Relaxed structures from a DFT study of Sc in place of Al at the 180° domain wall on (10-10) in wurtzite AlN

They can include metastable forms and reference structures, such as a clean host or a free molecule. Learned potentials proposed many of the starting structures, and made any amorphous part.

The defect with the wall at one place (Al215N216Sc), relaxed in r2SCAN+rVV10:
432
Lattice="14.9181 0 0 0 12.4148 0 -0.0006 1.5534 24.2525" pbc="T T T"
N 2.711 2.242 0.941
Al 4.631 2.242 0.947
N 7.683 2.243 0.94
Al 9.602 2.243 0.947
N 12.656 2.243 0.943
N 2.712 5.347 0.942
Al 4.632 5.346 0.948
N 7.682 5.346 0.941
Al 9.602 5.346 0.947
N 12.654 5.347 0.946
N 2.712 8.449 0.942
Al 4.632 8.45 0.948
N 7.682 8.45 0.941
Al 9.602 8.45 0.947
N 12.654 8.449 0.946
N 2.711 11.554 0.941
Al 4.631 11.554 0.947
N 7.683 11.554 0.94
Al 9.603 11.554 0.947
N 12.656 11.553 0.943
Al 14.575 2.242 0.951
Al 14.574 5.348 0.955
Al 14.574 8.448 0.955
Al 14.576 11.554 0.951
N 0.241 0.691 1.816
Al 2.129 0.691 1.803
N 5.214 0.691 1.814
Al 7.101 0.691 1.803
N 10.186 0.691 1.814
Al 12.073 0.691 1.804
N 0.241 3.794 1.817
Al 2.129 3.794 1.803
N 5.214 3.794 1.814
Al 7.101 3.794 1.803
N 10.185 3.794 1.815
Al 12.073 3.794 1.805
N 0.242 6.898 1.821
Al 2.129 6.898 1.804
N 5.214 6.898 1.815
Al 7.101 6.898 1.803
N 10.185 6.898 1.815
Al 12.072 6.898 1.806
N 0.241 10.002 1.816
Al 2.129 10.002 1.803
N 5.214 10.002 1.814
Al 7.101 10.002 1.803
N 10.185 10.002 1.814
Al 12.073 10.002 1.805
N 2.72 0.691 3.602
Al 4.616 0.691 3.609
N 7.692 0.691 3.602
Al 9.588 0.691 3.609
N 12.665 0.691 3.603
Al 14.561 0.691 3.611
N 2.72 3.794 3.602
Al 4.616 3.794 3.61
N 7.692 3.794 3.602
Al 9.588 3.794 3.61
N 12.665 3.794 3.604
Al 14.562 3.794 3.611
N 2.721 6.898 3.603
Al 4.617 6.898 3.61
N 7.692 6.898 3.602
Al 9.588 6.898 3.61
N 12.665 6.898 3.605
Al 14.561 6.898 3.613
N 2.72 10.002 3.602
Al 4.617 10.002 3.609
N 7.692 10.002 3.602
Al 9.588 10.002 3.61
N 12.665 10.002 3.603
Al 14.561 10.002 3.61
N 0.234 2.242 4.498
Al 2.13 2.243 4.49
N 5.207 2.243 4.497
Al 7.102 2.243 4.49
N 10.178 2.243 4.498
Al 12.075 2.243 4.491
N 0.234 5.346 4.498
Al 2.13 5.346 4.49
N 5.207 5.346 4.498
Al 7.102 5.346 4.49
N 10.178 5.346 4.498
Al 12.075 5.346 4.491
N 0.234 8.451 4.497
Al 2.13 8.45 4.489
N 5.207 8.45 4.497
Al 7.102 8.45 4.49
N 10.178 8.45 4.497
Al 12.074 8.45 4.491
N 0.234 11.554 4.497
Al 2.13 11.554 4.489
N 5.207 11.554 4.497
Al 7.102 11.554 4.49
N 10.178 11.554 4.497
Al 12.075 11.554 4.491
N 2.728 2.243 6.285
Al 4.615 2.243 6.297
N 7.699 2.243 6.285
Al 9.587 2.243 6.297
N 12.672 2.243 6.286
Al 14.56 2.243 6.296
N 2.728 5.346 6.285
Al 4.615 5.346 6.297
N 7.699 5.346 6.285
Al 9.587 5.346 6.297
N 12.672 5.347 6.286
Al 14.56 5.347 6.296
N 2.729 8.45 6.283
Al 4.616 8.45 6.296
N 7.699 8.45 6.285
Al 9.586 8.45 6.296
N 12.672 8.45 6.285
Al 14.56 8.45 6.294
N 2.728 11.554 6.284
Al 4.615 11.554 6.296
N 7.699 11.554 6.285
Al 9.587 11.554 6.297
N 12.672 11.554 6.286
Al 14.56 11.554 6.296
N 0.225 0.691 7.155
Al 2.145 0.691 7.151
N 5.197 0.691 7.159
Al 7.117 0.691 7.153
N 10.169 0.691 7.158
Al 12.089 0.691 7.152
N 0.225 3.795 7.156
Al 2.145 3.795 7.151
N 5.197 3.794 7.159
Al 7.117 3.795 7.153
N 10.169 3.795 7.159
Al 12.089 3.795 7.153
N 0.226 6.9 7.154
Al 2.146 6.899 7.15
N 5.197 6.898 7.159
Al 7.117 6.899 7.153
N 10.168 6.899 7.158
Al 12.088 6.899 7.152
N 0.226 10.001 7.154
Al 2.146 10.002 7.15
N 5.197 10.002 7.159
Al 7.117 10.002 7.153
N 10.168 10.002 7.158
Al 12.088 10.002 7.152
Al 0.323 0.69 9.032
N 2.243 0.691 9.029
Al 5.296 0.691 9.037
N 7.215 0.691 9.031
Al 10.268 0.691 9.036
N 12.187 0.691 9.03
Al 0.323 3.796 9.032
N 2.243 3.796 9.029
Al 5.296 3.795 9.037
N 7.215 3.795 9.031
Al 10.268 3.795 9.037
N 12.187 3.796 9.03
Al 0.324 6.902 9.03
N 2.244 6.9 9.028
Al 5.296 6.899 9.036
N 7.215 6.899 9.031
Al 10.267 6.899 9.036
N 12.186 6.9 9.029
Al 0.324 9.999 9.03
N 2.244 10.001 9.028
Al 5.296 10.002 9.036
N 7.215 10.002 9.031
Al 10.267 10.002 9.036
N 12.186 10.001 9.029
Al 2.824 2.243 9.892
N 4.712 2.243 9.904
Al 7.797 2.243 9.894
N 9.685 2.243 9.904
Al 12.77 2.243 9.891
N 14.657 2.243 9.895
Al 2.826 5.348 9.89
N 4.713 5.347 9.903
Al 7.796 5.347 9.894
N 9.684 5.347 9.903
Al 12.769 5.349 9.89
N 14.657 5.352 9.892
Al 2.825 8.45 9.893
N 4.713 8.45 9.905
Al 7.796 8.45 9.895
N 9.684 8.45 9.905
Al 12.769 8.45 9.892
N 14.658 8.45 9.902
N 14.657 11.549 9.892
Al 2.826 11.553 9.89
N 4.713 11.554 9.903
Al 7.796 11.554 9.894
N 9.684 11.554 9.903
Al 12.769 11.552 9.89
Al 0.336 2.243 11.687
N 2.233 2.243 11.691
Al 5.311 2.243 11.698
N 7.205 2.243 11.692
Al 10.283 2.243 11.697
N 12.179 2.243 11.691
N 2.236 5.35 11.688
Al 5.311 5.348 11.697
N 7.206 5.348 11.693
Al 10.282 5.349 11.697
Al 0.34 5.357 11.681
N 12.176 5.351 11.687
Al 0.339 8.451 11.696
N 2.234 8.451 11.692
Al 5.311 8.451 11.699
N 7.206 8.451 11.693
Al 10.283 8.451 11.698
N 12.178 8.451 11.691
Al 0.34 11.544 11.681
N 12.176 11.55 11.687
N 2.236 11.551 11.688
Al 5.311 11.553 11.697
N 7.206 11.553 11.693
Al 10.282 11.553 11.697
Al 2.823 3.797 12.581
N 4.722 3.796 12.588
Al 7.793 3.795 12.585
N 9.689 3.795 12.585
Al 12.764 3.8 12.577
N 14.663 3.811 12.553
Al 2.821 6.899 12.586
N 4.72 6.899 12.59
Al 7.793 6.899 12.588
N 9.691 6.899 12.589
Al 12.765 6.9 12.585
N 14.665 6.9 12.586
Al 2.821 10.002 12.587
N 4.72 10.002 12.59
Al 7.793 10.002 12.588
N 9.691 10.002 12.589
Al 12.765 10.002 12.585
N 14.665 10.001 12.586
Al 2.823 13.104 12.582
N 4.722 13.105 12.588
Al 7.793 13.106 12.585
N 9.689 13.106 12.585
Al 12.764 13.101 12.577
N 14.663 13.091 12.553
Al 0.335 3.811 14.336
Al 0.335 13.091 14.336
N 2.235 3.797 14.376
Al 5.318 3.797 14.379
N 7.214 3.796 14.381
Al 10.272 3.802 14.378
N 12.164 3.809 14.369
Al 0.336 6.9 14.379
N 2.234 6.898 14.381
Al 5.308 6.899 14.383
N 7.205 6.9 14.381
Al 10.281 6.901 14.381
N 12.179 6.901 14.379
Al 0.335 10.002 14.379
N 2.234 10.003 14.381
Al 5.308 10.002 14.383
N 7.205 10.002 14.381
Al 10.281 10.001 14.382
N 12.179 10.001 14.379
N 2.235 13.105 14.376
Al 5.318 13.104 14.379
N 7.214 13.106 14.381
Al 10.272 13.1 14.378
N 12.164 13.093 14.369
N 14.616 2.243 15.112
Al 12.742 2.243 15.232
Al 2.846 2.243 15.263
N 4.74 2.243 15.267
Al 7.799 2.243 15.281
N 9.704 2.243 15.282
Al 2.823 5.346 15.278
N 4.723 5.346 15.28
Al 12.762 5.349 15.276
N 14.665 5.345 15.278
Al 7.794 5.35 15.276
N 9.688 5.351 15.276
Al 2.823 8.451 15.277
N 4.72 8.451 15.278
Al 7.794 8.451 15.277
N 9.691 8.451 15.278
Al 12.766 8.451 15.278
N 14.666 8.451 15.277
Al 2.823 11.555 15.278
N 4.723 11.556 15.28
Al 7.794 11.552 15.276
N 9.688 11.55 15.276
Al 12.762 11.553 15.276
N 14.665 11.557 15.279
Sc 0.269 2.244 17.07
N 2.34 2.244 17.07
Al 5.301 2.244 17.072
N 7.207 2.244 17.071
Al 10.305 2.244 17.072
N 12.235 2.244 17.07
N 7.214 5.348 17.071
Al 0.335 5.387 17.08
N 2.235 5.35 17.072
Al 5.318 5.351 17.072
Al 10.272 5.354 17.069
N 12.163 5.362 17.065
Al 0.34 8.451 17.07
N 2.238 8.451 17.069
Al 5.308 8.451 17.071
N 7.206 8.451 17.07
Al 10.278 8.451 17.072
N 12.174 8.451 17.069
Al 0.335 11.514 17.08
Al 10.272 11.548 17.069
N 12.163 11.54 17.065
N 2.235 11.552 17.072
Al 5.318 11.551 17.072
N 7.214 11.554 17.071
Al 2.847 3.807 17.974
N 4.74 3.805 17.974
Al 7.799 3.793 17.966
N 9.704 3.792 17.967
Al 12.743 3.833 17.99
Al 2.826 6.902 17.968
N 4.723 6.9 17.969
Al 7.794 6.901 17.969
N 9.689 6.902 17.971
Al 12.766 6.906 17.968
N 14.663 6.925 17.974
Al 2.826 10.001 17.968
N 4.723 10.002 17.969
Al 7.794 10.001 17.969
N 9.689 10 17.971
Al 12.766 9.996 17.968
N 14.663 9.977 17.974
Al 2.847 13.095 17.974
N 4.74 13.096 17.974
Al 7.799 13.109 17.966
N 9.704 13.11 17.967
Al 12.743 13.069 17.99
N 14.616 3.933 18.052
N 14.616 12.968 18.052
Al 0.333 3.825 19.8
N 2.235 3.799 19.764
Al 5.316 3.798 19.766
N 7.214 3.796 19.762
Al 10.271 3.797 19.771
N 12.164 3.799 19.779
Al 0.331 6.904 19.769
N 2.233 6.899 19.761
Al 5.308 6.9 19.764
N 7.205 6.9 19.761
Al 10.28 6.9 19.764
N 12.179 6.9 19.762
Al 0.331 9.998 19.769
N 2.233 10.003 19.761
Al 5.308 10.002 19.764
N 7.205 10.002 19.761
Al 10.279 10.002 19.764
N 12.179 10.002 19.762
Al 0.333 13.078 19.8
N 2.235 13.103 19.764
Al 5.316 13.104 19.766
N 7.214 13.106 19.762
Al 10.271 13.106 19.771
N 12.164 13.104 19.779
Al 2.826 2.244 20.651
N 4.724 2.244 20.656
Al 7.797 2.244 20.655
N 9.689 2.244 20.663
Al 12.766 2.244 20.656
N 14.665 2.244 20.659
N 4.723 5.348 20.66
Al 2.827 5.351 20.656
Al 7.797 5.35 20.653
N 9.69 5.351 20.661
Al 12.769 5.352 20.662
N 14.664 5.367 20.691
Al 2.824 8.451 20.653
N 4.719 8.451 20.658
Al 7.798 8.451 20.652
N 9.693 8.451 20.659
Al 12.771 8.451 20.655
N 14.665 8.451 20.667
N 14.664 11.535 20.691
Al 2.827 11.552 20.656
N 4.723 11.554 20.66
Al 7.797 11.552 20.653
N 9.69 11.551 20.661
Al 12.769 11.55 20.662
N 2.227 2.244 22.446
N 7.198 2.244 22.447
N 7.199 5.348 22.447
N 2.227 8.451 22.448
N 7.199 8.451 22.446
N 12.171 8.451 22.45
N 7.199 11.555 22.447
Al 0.338 2.244 22.462
Al 5.31 2.244 22.457
Al 10.284 2.244 22.46
N 12.172 2.244 22.451
N 2.229 5.349 22.451
Al 5.311 5.348 22.459
Al 10.282 5.349 22.46
Al 0.341 5.355 22.476
N 12.169 5.35 22.454
Al 0.338 8.451 22.464
Al 5.311 8.451 22.457
Al 10.283 8.451 22.458
Al 0.341 11.547 22.476
N 2.229 11.553 22.451
Al 5.311 11.554 22.459
Al 10.282 11.554 22.46
N 12.169 11.553 22.454
Al 2.81 3.796 23.315
N 4.73 3.796 23.321
Al 7.781 3.796 23.315
N 9.701 3.796 23.321
Al 12.755 3.797 23.318
N 14.676 3.796 23.326
Al 2.811 6.901 23.317
N 4.731 6.9 23.322
Al 7.781 6.9 23.315
N 9.7 6.9 23.322
Al 12.755 6.901 23.321
N 14.675 6.904 23.334
Al 2.812 10.002 23.317
N 4.731 10.002 23.322
Al 7.781 10.003 23.315
N 9.7 10.002 23.322
Al 12.755 10.002 23.321
N 14.675 9.998 23.334
Al 2.81 13.107 23.315
N 4.73 13.107 23.321
Al 7.781 13.107 23.315
N 9.701 13.107 23.321
Al 12.755 13.106 23.318
N 14.675 13.107 23.326

The defect with the wall at one place (Al215N216Sc), relaxed in r2SCAN+rVV10:
432
Lattice="14.9181 0 0 0 12.4148 0 -0.0006 1.5534 24.2525" pbc="T T T"
N 2.724 2.244 0.938
Al 4.643 2.243 0.945
N 7.695 2.243 0.939
Al 9.614 2.243 0.945
N 12.667 2.244 0.937
Al 14.587 2.246 0.939
N 2.724 5.345 0.937
Al 4.643 5.346 0.945
N 7.695 5.346 0.939
Al 9.614 5.346 0.945
N 12.667 5.345 0.937
Al 14.587 5.343 0.939
N 2.723 8.449 0.939
Al 4.643 8.449 0.945
N 7.695 8.45 0.94
N 12.667 8.449 0.938
Al 14.588 8.448 0.941
Al 9.615 8.45 0.945
N 2.723 11.554 0.939
Al 4.643 11.554 0.945
N 7.695 11.554 0.94
Al 9.614 11.554 0.945
N 12.668 11.554 0.938
Al 14.588 11.555 0.941
N 0.254 0.696 1.801
Al 2.142 0.693 1.799
N 5.227 0.691 1.812
Al 7.114 0.691 1.803
N 10.197 0.691 1.812
Al 12.084 0.692 1.799
N 0.253 3.794 1.811
Al 2.141 3.795 1.801
N 5.226 3.794 1.813
Al 7.114 3.794 1.803
N 10.198 3.794 1.814
Al 12.085 3.794 1.802
N 0.254 6.893 1.801
Al 2.141 6.896 1.799
N 5.227 6.897 1.812
Al 7.114 6.898 1.802
N 10.197 6.898 1.812
Al 12.084 6.897 1.799
N 0.254 10.002 1.804
Al 2.141 10.002 1.8
N 5.226 10.002 1.812
Al 7.113 10.002 1.803
N 10.199 10.002 1.813
Al 12.087 10.002 1.8
N 2.735 0.695 3.596
Al 4.628 0.693 3.605
N 7.705 0.692 3.601
Al 9.599 0.692 3.606
N 12.675 0.694 3.597
Al 14.57 0.701 3.59
N 2.732 3.794 3.6
Al 4.627 3.795 3.607
N 7.705 3.795 3.602
Al 9.599 3.794 3.608
N 12.677 3.794 3.601
Al 14.572 3.794 3.605
N 2.735 6.894 3.596
Al 4.628 6.896 3.605
N 7.705 6.897 3.601
Al 9.599 6.897 3.606
N 12.675 6.895 3.597
Al 14.57 6.888 3.59
N 2.732 10.002 3.6
Al 4.627 10.002 3.606
N 7.705 10.002 3.601
Al 9.599 10.002 3.606
N 12.677 10.002 3.6
Al 14.575 10.002 3.596
N 0.245 2.244 4.495
Al 2.145 2.244 4.494
N 5.219 2.243 4.498
Al 7.118 2.243 4.497
N 10.191 2.243 4.499
Al 12.089 2.243 4.495
N 0.245 5.345 4.495
Al 2.145 5.346 4.494
N 5.219 5.346 4.498
Al 7.118 5.346 4.497
N 10.191 5.346 4.499
Al 12.089 5.346 4.495
N 0.247 8.434 4.462
Al 2.146 8.445 4.486
N 5.221 8.45 4.494
Al 7.117 8.45 4.494
N 10.188 8.449 4.496
Al 12.087 8.448 4.49
N 0.247 11.569 4.462
Al 2.146 11.559 4.486
N 5.221 11.554 4.494
Al 7.117 11.554 4.494
N 10.188 11.555 4.496
Al 12.087 11.556 4.49
Al 14.576 8.435 6.245
Al 14.576 11.569 6.245
N 2.731 2.245 6.288
Al 4.629 2.245 6.29
N 7.706 2.244 6.29
Al 9.602 2.243 6.291
N 12.676 2.242 6.29
Al 14.575 2.244 6.288
N 2.731 5.345 6.288
Al 4.629 5.345 6.29
N 7.706 5.345 6.29
Al 9.602 5.346 6.291
N 12.676 5.347 6.29
Al 14.575 5.346 6.288
N 2.747 8.437 6.278
Al 4.638 8.444 6.286
N 7.696 8.45 6.29
Al 9.593 8.448 6.288
N 12.675 8.449 6.285
N 2.747 11.567 6.278
Al 4.638 11.56 6.286
N 7.696 11.555 6.29
Al 9.593 11.556 6.288
N 12.675 11.555 6.285
N 0.295 10.002 7.021
Al 2.168 10.002 7.141
N 0.245 0.689 7.187
Al 2.148 0.693 7.185
N 5.222 0.695 7.185
Al 7.116 0.694 7.185
N 10.187 0.69 7.188
Al 12.087 0.69 7.186
N 0.244 3.795 7.186
Al 2.144 3.795 7.186
N 5.219 3.795 7.187
Al 7.117 3.795 7.186
N 10.19 3.795 7.187
Al 12.088 3.795 7.186
N 0.245 6.9 7.187
Al 2.148 6.897 7.185
N 5.222 6.894 7.185
Al 7.116 6.896 7.185
N 10.187 6.899 7.188
Al 12.087 6.899 7.186
N 5.206 10.002 7.191
Al 7.112 10.002 7.19
N 10.171 10.002 7.175
Al 12.064 10.002 7.172
N 2.747 0.706 8.974
Al 4.638 0.698 8.977
N 7.696 0.692 8.98
Al 9.593 0.695 8.981
N 12.675 0.694 8.98
Al 14.575 0.731 8.989
N 2.736 3.795 8.977
Al 4.632 3.795 8.98
N 7.705 3.795 8.979
Al 9.602 3.795 8.98
N 12.672 3.795 8.978
Al 14.571 3.795 8.979
N 2.747 6.884 8.974
Al 4.638 6.892 8.978
N 7.696 6.898 8.98
Al 9.592 6.895 8.981
N 12.675 6.896 8.98
Al 14.575 6.858 8.989
N 2.675 10.002 8.979
Al 4.606 10.002 8.98
N 7.703 10.002 8.98
Al 9.609 10.002 8.98
N 12.571 10.002 8.979
Sc 14.642 10.002 8.979
Al 2.144 2.249 9.876
N 5.221 2.246 9.88
Al 7.116 2.245 9.877
N 10.187 2.244 9.877
Al 12.084 2.245 9.877
N 0.247 2.269 9.883
N 0.247 5.321 9.883
Al 2.144 5.34 9.876
N 5.221 5.344 9.88
Al 7.116 5.345 9.877
N 10.187 5.346 9.877
Al 12.084 5.344 9.877
Al 2.167 8.413 9.899
N 10.17 8.44 9.883
Al 12.063 8.439 9.883
N 5.206 8.454 9.876
Al 7.111 8.453 9.874
Al 2.167 11.592 9.899
N 5.206 11.551 9.876
Al 7.111 11.551 9.874
N 10.17 11.564 9.883
Al 12.063 11.566 9.883
N 0.294 8.312 9.96
N 0.294 11.692 9.961
N 2.731 2.244 11.671
Al 4.63 2.244 11.672
N 7.705 2.244 11.67
Al 9.602 2.244 11.672
N 12.677 2.243 11.67
Al 14.579 2.248 11.678
N 2.731 5.346 11.671
Al 4.63 5.346 11.672
N 7.705 5.346 11.67
Al 9.602 5.346 11.672
N 12.677 5.347 11.67
Al 14.579 5.342 11.678
N 2.746 8.447 11.688
Al 4.639 8.449 11.68
N 7.696 8.45 11.67
Al 9.594 8.448 11.675
N 12.675 8.447 11.673
Al 14.577 8.421 11.709
N 2.746 11.557 11.688
Al 4.639 11.555 11.68
N 7.696 11.555 11.67
Al 9.594 11.557 11.675
N 12.675 11.557 11.673
Al 14.577 11.583 11.709
N 0.245 3.795 12.576
Al 2.139 3.795 12.564
N 5.217 3.795 12.568
Al 7.112 3.795 12.561
N 10.191 3.795 12.567
Al 12.086 3.795 12.562
N 0.246 6.879 12.6
Al 2.141 6.894 12.571
N 5.22 6.895 12.569
Al 7.112 6.896 12.562
N 10.187 6.898 12.568
Al 12.083 6.896 12.565
N 0.244 10.002 12.568
Al 2.144 10.002 12.565
N 5.221 10.002 12.572
Al 7.112 10.002 12.564
N 10.186 10.002 12.565
Al 12.083 10.002 12.56
N 0.246 13.126 12.6
Al 2.141 13.111 12.571
N 5.22 13.11 12.569
Al 7.113 13.109 12.562
N 10.187 13.107 12.568
Al 12.083 13.109 12.565
N 2.738 3.795 14.358
Al 4.627 3.795 14.367
N 7.711 3.795 14.355
Al 9.599 3.795 14.366
N 12.683 3.795 14.356
Al 14.572 3.795 14.373
N 2.741 6.896 14.363
Al 4.628 6.898 14.368
N 7.711 6.899 14.356
Al 9.599 6.898 14.368
N 12.681 6.897 14.36
Al 14.569 6.891 14.385
N 2.738 10.003 14.36
Al 4.626 10.003 14.369
N 7.712 10.003 14.356
Al 9.599 10.003 14.366
N 12.683 10.003 14.355
Al 14.572 10.003 14.371
N 2.741 13.109 14.363
Al 4.628 13.108 14.369
N 7.711 13.107 14.356
Al 9.599 13.107 14.368
N 12.681 13.108 14.36
Al 14.569 13.114 14.385
N 0.234 2.248 15.243
Al 2.154 2.245 15.229
N 5.21 2.244 15.231
Al 7.128 2.244 15.224
N 10.179 2.244 15.231
Al 12.098 2.245 15.226
N 0.234 5.342 15.243
Al 2.154 5.345 15.229
N 5.209 5.346 15.231
Al 7.128 5.346 15.224
N 10.179 5.346 15.231
Al 12.098 5.345 15.226
Al 2.155 8.45 15.227
N 0.234 8.45 15.235
N 5.209 8.45 15.23
Al 7.128 8.451 15.224
N 10.18 8.451 15.229
Al 12.099 8.451 15.224
N 0.234 11.555 15.235
Al 2.155 11.556 15.227
N 5.209 11.555 15.23
Al 7.128 11.555 15.224
N 10.18 11.554 15.23
Al 12.1 11.554 15.224
Al 0.336 2.245 17.116
N 2.256 2.244 17.107
Al 5.308 2.244 17.109
N 7.228 2.244 17.102
Al 10.278 2.244 17.109
N 12.198 2.244 17.103
Al 0.336 5.345 17.116
N 2.256 5.347 17.107
Al 5.308 5.347 17.108
N 7.228 5.347 17.102
Al 10.278 5.347 17.109
N 12.198 5.347 17.103
Al 0.335 8.451 17.112
N 2.254 8.451 17.105
Al 5.308 8.451 17.108
N 7.228 8.451 17.102
Al 10.279 8.451 17.108
N 12.199 8.451 17.102
Al 0.335 11.555 17.112
N 2.254 11.555 17.105
Al 5.308 11.555 17.108
N 7.227 11.555 17.102
Al 10.279 11.555 17.108
N 12.199 11.555 17.102
Al 2.838 3.795 17.968
N 4.726 3.795 17.977
Al 7.809 3.795 17.965
N 9.696 3.795 17.977
Al 12.781 3.795 17.966
N 14.668 3.795 17.982
Al 2.837 6.899 17.966
N 4.725 6.899 17.976
Al 7.809 6.899 17.964
N 9.696 6.899 17.975
Al 12.781 6.899 17.964
N 14.669 6.899 17.978
Al 2.837 10.003 17.965
N 4.724 10.003 17.976
Al 7.809 10.003 17.964
N 9.697 10.003 17.975
Al 12.781 10.003 17.964
N 14.669 10.003 17.978
Al 2.837 13.106 17.966
N 4.725 13.106 17.976
Al 7.809 13.107 17.964
N 9.696 13.106 17.976
Al 12.781 13.107 17.965
N 14.669 13.106 17.978
Al 0.349 3.796 19.774
N 2.245 3.795 19.766
Al 5.322 3.795 19.772
N 7.218 3.796 19.764
Al 10.293 3.796 19.771
N 12.189 3.796 19.764
Al 0.349 6.9 19.772
N 2.245 6.9 19.765
Al 5.322 6.899 19.771
N 7.218 6.899 19.763
Al 10.294 6.899 19.771
N 12.19 6.9 19.763
Al 0.349 10.003 19.772
N 2.245 10.003 19.764
Al 5.321 10.003 19.771
N 7.218 10.003 19.763
Al 10.294 10.003 19.771
N 12.19 10.003 19.763
Al 0.349 13.106 19.773
N 2.245 13.107 19.765
Al 5.322 13.107 19.771
N 7.218 13.107 19.763
Al 10.294 13.107 19.771
N 12.19 13.107 19.763
Al 2.835 2.244 20.653
N 4.732 2.244 20.659
Al 7.808 2.244 20.652
N 9.703 2.244 20.659
Al 12.78 2.244 20.651
N 14.676 2.243 20.66
Al 2.836 5.348 20.652
N 4.732 5.348 20.659
Al 7.808 5.348 20.651
N 9.703 5.348 20.659
Al 12.78 5.348 20.651
N 14.676 5.348 20.658
Al 2.835 8.451 20.652
N 4.731 8.451 20.659
Al 7.808 8.451 20.651
N 9.704 8.451 20.659
Al 12.78 8.451 20.651
N 14.676 8.451 20.659
Al 2.835 11.555 20.652
N 4.731 11.555 20.659
Al 7.807 11.555 20.651
N 9.703 11.555 20.659
Al 12.78 11.555 20.651
N 14.676 11.555 20.659
N 2.238 2.244 22.448
N 7.211 2.244 22.447
N 12.182 2.244 22.446
N 2.238 5.348 22.446
N 7.211 5.348 22.446
N 12.181 5.348 22.445
N 2.237 8.451 22.447
N 7.21 8.451 22.447
N 12.182 8.451 22.445
N 2.237 11.555 22.447
N 7.21 11.555 22.447
N 12.182 11.555 22.446
Al 0.35 2.244 22.458
Al 5.323 2.244 22.458
Al 10.294 2.244 22.458
Al 0.35 5.348 22.456
Al 5.323 5.348 22.458
Al 10.294 5.348 22.457
Al 0.35 8.451 22.457
Al 5.323 8.451 22.458
Al 10.294 8.451 22.458
Al 0.35 11.555 22.457
Al 5.323 11.555 22.458
Al 10.295 11.555 22.458
Al 2.822 3.796 23.313
N 4.742 3.796 23.319
Al 7.793 3.796 23.314
N 9.713 3.796 23.32
Al 12.764 3.796 23.311
N 14.684 3.797 23.316
Al 2.822 6.899 23.313
N 4.742 6.899 23.319
Al 7.793 6.899 23.314
N 9.713 6.899 23.32
Al 12.764 6.899 23.311
N 14.684 6.898 23.316
Al 2.821 10.003 23.314
N 4.741 10.003 23.32
Al 7.793 10.003 23.314
N 9.713 10.003 23.32
Al 12.765 10.003 23.312
N 14.685 10.003 23.317
Al 2.821 13.107 23.314
N 4.741 13.107 23.32
Al 7.793 13.107 23.314
N 9.713 13.107 23.32
Al 12.765 13.107 23.312
N 14.685 13.107 23.317
